Relaxed surfaces of TiV5C6 (C2/m)

Miller indices refer to the conventional cell with roughly a = 5.1 Å, b = 8.9 Å, c = 5.1 Å, beta = 109.4°. A slab's termination, or an adsorbate's site, needn't be the most stable one. Unless it was free, the lattice is the bulk crystal's, which may come from another functional.

A (131) slab with H added as an adsorbate (24 C, 1 H, 4 Ti and 20 V atoms), relaxed in r2SCAN with the first 24 atoms held:
49
Lattice="6.5975 0 0 -2.64 7.9183 0 0 0 21.0113" pbc="T T F"
C 1.971 0.694 6.066
C 5.928 1.978 6.095
C 3.292 3.299 6.119
C 0.663 4.584 6.073
C 4.58 5.923 6.1
Ti -0.004 6.597 6.141
C 2.006 7.266 6.098
V 6.581 0.005 6.275
V 3.951 1.334 6.275
V 1.321 2.641 6.285
V 5.269 3.943 6.274
V 2.643 5.264 6.267
C 3.929 1.314 8.191
C 1.34 2.643 8.19
C 5.27 3.974 8.181
C 2.641 5.28 8.158
C -0.005 6.6 8.192
C 3.955 7.893 8.18
V 1.999 0.611 8.257
Ti 5.937 1.975 8.27
V 3.281 3.293 8.271
V 0.631 4.669 8.271
V -1.917 5.953 8.262
V 1.911 7.241 8.264
V 0.068 0.018 10.239
V 3.888 1.301 10.24
V 1.346 2.592 10.231
V -1.298 3.963 10.236
Ti 2.637 5.284 10.246
C 1.98 0.658 10.312
C 5.936 1.976 10.347
C 3.308 3.282 10.333
C 0.637 4.612 10.316
C -1.954 5.944 10.317
V -0.028 6.643 10.252
C 1.976 7.286 10.332
V -0.652 1.99 12.235
V 3.331 3.257 12.221
V 0.615 4.593 12.205
V -1.925 5.946 12.218
V 1.97 7.313 12.22
C 6.57 0.001 12.413
Ti 1.968 0.665 12.363
C 3.994 1.334 12.424
C 1.309 2.665 12.438
C -1.305 3.951 12.403
C -0.006 6.568 12.451
C 2.643 5.278 12.568
H 2.648 5.292 13.679

A (131) slab with OH added as an adsorbate (24 C, 1 H, 1 O, 4 Ti and 20 V atoms), relaxed in r2SCAN with the first 24 atoms held:
50
Lattice="6.5975 0 0 -2.64 7.9183 0 0 0 21.0113" pbc="T T F"
C 1.971 0.694 6.066
C 5.928 1.978 6.095
C 3.292 3.299 6.119
C 0.663 4.584 6.073
C 4.58 5.923 6.1
Ti -0.004 6.597 6.141
C 2.006 7.266 6.098
V 6.581 0.005 6.275
V 3.951 1.334 6.275
V 1.321 2.641 6.285
V 5.269 3.943 6.274
V 2.643 5.264 6.267
C 3.929 1.314 8.191
C 1.34 2.643 8.19
C 5.27 3.974 8.181
C 2.641 5.28 8.158
C -0.005 6.6 8.192
C 3.955 7.893 8.18
V 1.999 0.611 8.257
Ti 5.937 1.975 8.27
V 3.281 3.293 8.271
V 0.631 4.669 8.271
V -1.917 5.953 8.262
V 1.911 7.241 8.264
V -1.293 3.968 10.237
Ti 2.631 5.283 10.237
V 0.099 0.026 10.259
C 1.984 0.657 10.349
V 3.863 1.289 10.255
V 1.362 2.552 10.253
C 3.307 3.281 10.328
C 0.637 4.611 10.313
C -1.954 5.946 10.318
V -0.036 6.676 10.263
C 1.974 7.284 10.325
C -0.658 1.976 10.35
V 5.927 1.989 12.237
V 3.309 3.313 12.232
V 0.655 4.617 12.214
V 4.618 5.926 12.235
V 1.994 7.257 12.231
C 4.004 1.339 12.404
C 1.309 2.684 12.437
C -1.318 3.958 12.377
C 2.649 5.282 12.401
C 0.01 6.554 12.44
C 3.916 7.907 12.404
Ti 1.98 0.664 12.777
O 1.976 0.678 14.601
H 1.712 1.367 15.213

A (131) slab with OH added as an adsorbate (24 C, 1 H, 1 O, 4 Ti and 20 V atoms), relaxed in r2SCAN with the first 24 atoms held:
50
Lattice="6.5975 0 0 -2.64 7.9183 0 0 0 21.0113" pbc="T T F"
C 1.971 0.694 6.066
C 5.928 1.978 6.095
C 3.292 3.299 6.119
C 0.663 4.584 6.073
C 4.58 5.923 6.1
Ti -0.004 6.597 6.141
C 2.006 7.266 6.098
V 6.581 0.005 6.275
V 3.951 1.334 6.275
V 1.321 2.641 6.285
V 5.269 3.943 6.274
V 2.643 5.264 6.267
C 3.929 1.314 8.191
C 1.34 2.643 8.19
C 5.27 3.974 8.181
C 2.641 5.28 8.158
C -0.005 6.6 8.192
C 3.955 7.893 8.18
V 1.999 0.611 8.257
Ti 5.937 1.975 8.27
V 3.281 3.293 8.271
V 0.631 4.669 8.271
V -1.917 5.953 8.262
V 1.911 7.241 8.264
V 3.9 1.298 10.241
V 1.332 2.591 10.236
V -1.322 4.037 10.243
C 1.979 0.655 10.318
C 5.93 1.978 10.343
C 3.304 3.283 10.332
C 0.642 4.616 10.322
Ti 2.67 5.296 10.266
C -1.956 5.944 10.328
V -0.051 6.621 10.268
C 1.98 7.282 10.328
V -2.559 7.873 10.253
V 5.93 1.995 12.222
V 3.297 3.294 12.233
V 0.665 4.615 12.227
V 1.977 7.265 12.23
C 6.551 0.013 12.394
Ti 1.974 0.663 12.371
C 3.989 1.332 12.399
C 1.307 2.669 12.423
C -1.312 3.935 12.376
C 2.618 5.267 12.422
C 0.014 6.567 12.444
V 4.619 5.914 12.546
O 4.621 5.922 14.385
H 3.82 5.598 14.806

A (131) slab (24 C, 4 Ti and 20 V atoms), relaxed in r2SCAN with the first 24 atoms held:
48
Lattice="6.5975 0 0 -2.64 7.9183 0 0 0 21.0113" pbc="T T F"
C 1.971 0.694 6.066
C 5.928 1.978 6.095
C 3.292 3.299 6.119
C 0.663 4.584 6.073
C 4.58 5.923 6.1
Ti -0.004 6.597 6.141
C 2.006 7.266 6.098
V 6.581 0.005 6.275
V 3.951 1.334 6.275
V 1.321 2.641 6.285
V 5.269 3.943 6.274
V 2.643 5.264 6.267
C 3.929 1.314 8.191
C 1.34 2.643 8.19
C 5.27 3.974 8.181
C 2.641 5.28 8.158
C -0.005 6.6 8.192
C 3.955 7.893 8.18
V 1.999 0.611 8.257
Ti 5.937 1.975 8.27
V 3.281 3.293 8.271
V 0.631 4.669 8.271
V -1.917 5.953 8.262
V 1.911 7.241 8.264
V 0.068 0.017 10.247
V 3.892 1.303 10.248
V 1.344 2.59 10.239
V -1.3 3.965 10.239
Ti 2.637 5.282 10.241
C 1.981 0.657 10.319
C 3.305 3.283 10.332
C 0.638 4.614 10.322
C -1.953 5.944 10.323
V -0.025 6.644 10.255
C 1.979 7.282 10.332
C 5.932 1.977 10.354
V 5.932 1.993 12.245
V 3.306 3.313 12.237
V 0.656 4.616 12.226
V 4.622 5.923 12.238
V 1.99 7.253 12.236
Ti 1.979 0.661 12.372
C 3.994 1.334 12.412
C 1.312 2.673 12.439
C -1.317 3.957 12.395
C 2.646 5.279 12.416
C 0.007 6.562 12.445
C 3.927 7.909 12.415

A (131) slab (24 C, 4 Ti and 20 V atoms), relaxed in HSE06+D4 with the first 24 atoms held:
48
Lattice="6.5975 0 0 -2.64 7.9183 0 0 0 21.0113" pbc="T T F"
C 1.971 0.694 6.066
C 5.928 1.978 6.095
C 3.292 3.299 6.119
C 0.663 4.584 6.073
C 4.58 5.923 6.1
Ti -0.004 6.597 6.141
C 2.006 7.266 6.098
V 6.581 0.005 6.275
V 3.951 1.334 6.275
V 1.321 2.641 6.285
V 5.269 3.943 6.274
V 2.643 5.264 6.267
C 3.929 1.314 8.191
C 1.34 2.643 8.19
C 5.27 3.974 8.181
C 2.641 5.28 8.158
C -0.005 6.6 8.192
C 3.955 7.893 8.18
V 1.999 0.611 8.257
Ti 5.937 1.975 8.27
V 3.281 3.293 8.271
V 0.631 4.669 8.271
V -1.917 5.953 8.262
V 1.911 7.241 8.264
V 0.09 0.037 10.204
V 3.867 1.294 10.205
V 1.361 2.57 10.191
V -1.273 3.963 10.192
Ti 2.631 5.285 10.198
V -0.028 6.674 10.21
C 1.982 0.659 10.277
C 5.935 1.979 10.318
C 3.313 3.285 10.296
C 0.641 4.617 10.276
C -1.946 5.944 10.282
C 1.981 7.286 10.288
V 0.653 4.618 12.145
V -0.661 2.002 12.17
V 3.304 3.315 12.159
V -1.966 5.924 12.157
V 1.996 7.254 12.158
Ti 1.981 0.665 12.307
C 4.001 1.339 12.33
C -1.31 3.959 12.319
C 2.654 5.285 12.338
C 3.929 7.912 12.333
C 1.317 2.682 12.374
C 0.009 6.562 12.373

A (131) slab with H added as an adsorbate (24 C, 1 H, 4 Ti and 20 V atoms), relaxed in HSE06+D4 with the first 24 atoms held:
49
Lattice="6.5975 0 0 -2.64 7.9183 0 0 0 21.0113" pbc="T T F"
C 1.971 0.694 6.066
C 5.928 1.978 6.095
C 3.292 3.299 6.119
C 0.663 4.584 6.073
C 4.58 5.923 6.1
Ti -0.004 6.597 6.141
C 2.006 7.266 6.098
V 6.581 0.005 6.275
V 3.951 1.334 6.275
V 1.321 2.641 6.285
V 5.269 3.943 6.274
V 2.643 5.264 6.267
C 3.929 1.314 8.191
C 1.34 2.643 8.19
C 5.27 3.974 8.181
C 2.641 5.28 8.158
C -0.005 6.6 8.192
C 3.955 7.893 8.18
V 1.999 0.611 8.257
Ti 5.937 1.975 8.27
V 3.281 3.293 8.271
V 0.631 4.669 8.271
V -1.917 5.953 8.262
V 1.911 7.241 8.264
V 0.091 0.039 10.193
V 3.863 1.293 10.197
V 1.362 2.573 10.183
V -1.272 3.957 10.189
Ti 2.633 5.289 10.208
V -0.037 6.672 10.211
C 1.978 0.662 10.272
C -0.657 1.98 10.312
C 3.316 3.281 10.298
C 0.641 4.614 10.266
C -1.946 5.947 10.271
C 1.977 7.294 10.286
V 3.33 3.253 12.141
V 0.616 4.593 12.125
V -1.908 5.954 12.134
V 1.97 7.323 12.138
V -0.645 1.999 12.162
C 6.57 0.005 12.335
Ti 1.966 0.673 12.302
C 3.999 1.34 12.344
C -1.301 3.953 12.331
C 1.312 2.674 12.374
C -0.009 6.57 12.372
C 2.636 5.286 12.47
H 2.73 5.284 13.577

A (131) slab with OH added as an adsorbate (24 C, 1 H, 1 O, 4 Ti and 20 V atoms), relaxed in HSE06+D4 with the first 24 atoms held:
50
Lattice="6.5975 0 0 -2.64 7.9183 0 0 0 21.0113" pbc="T T F"
C 1.971 0.694 6.066
C 5.928 1.978 6.095
C 3.292 3.299 6.119
C 0.663 4.584 6.073
C 4.58 5.923 6.1
Ti -0.004 6.597 6.141
C 2.006 7.266 6.098
V 6.581 0.005 6.275
V 3.951 1.334 6.275
V 1.321 2.641 6.285
V 5.269 3.943 6.274
V 2.643 5.264 6.267
C 3.929 1.314 8.191
C 1.34 2.643 8.19
C 5.27 3.974 8.181
C 2.641 5.28 8.158
C -0.005 6.6 8.192
C 3.955 7.893 8.18
V 1.999 0.611 8.257
Ti 5.937 1.975 8.27
V 3.281 3.293 8.271
V 0.631 4.669 8.271
V -1.917 5.953 8.262
V 1.911 7.241 8.264
V 0.118 0.038 10.222
V 3.843 1.285 10.212
V 1.373 2.532 10.208
V -1.271 3.973 10.189
Ti 2.625 5.285 10.196
V -0.042 6.703 10.217
C 1.985 0.659 10.322
C -0.654 1.979 10.315
C 3.312 3.282 10.291
C 0.64 4.613 10.269
C -1.952 5.947 10.277
C 1.973 7.288 10.28
V 0.651 4.622 12.137
V -0.666 1.999 12.166
V 3.308 3.311 12.154
V 4.62 5.922 12.157
V 1.998 7.262 12.155
C 4.011 1.346 12.324
C -1.315 3.961 12.302
C 2.655 5.287 12.326
C 3.912 7.91 12.321
C 1.31 2.695 12.364
C 0.013 6.549 12.365
Ti 1.98 0.664 12.679
O 1.977 0.674 14.492
H 1.716 1.338 15.125
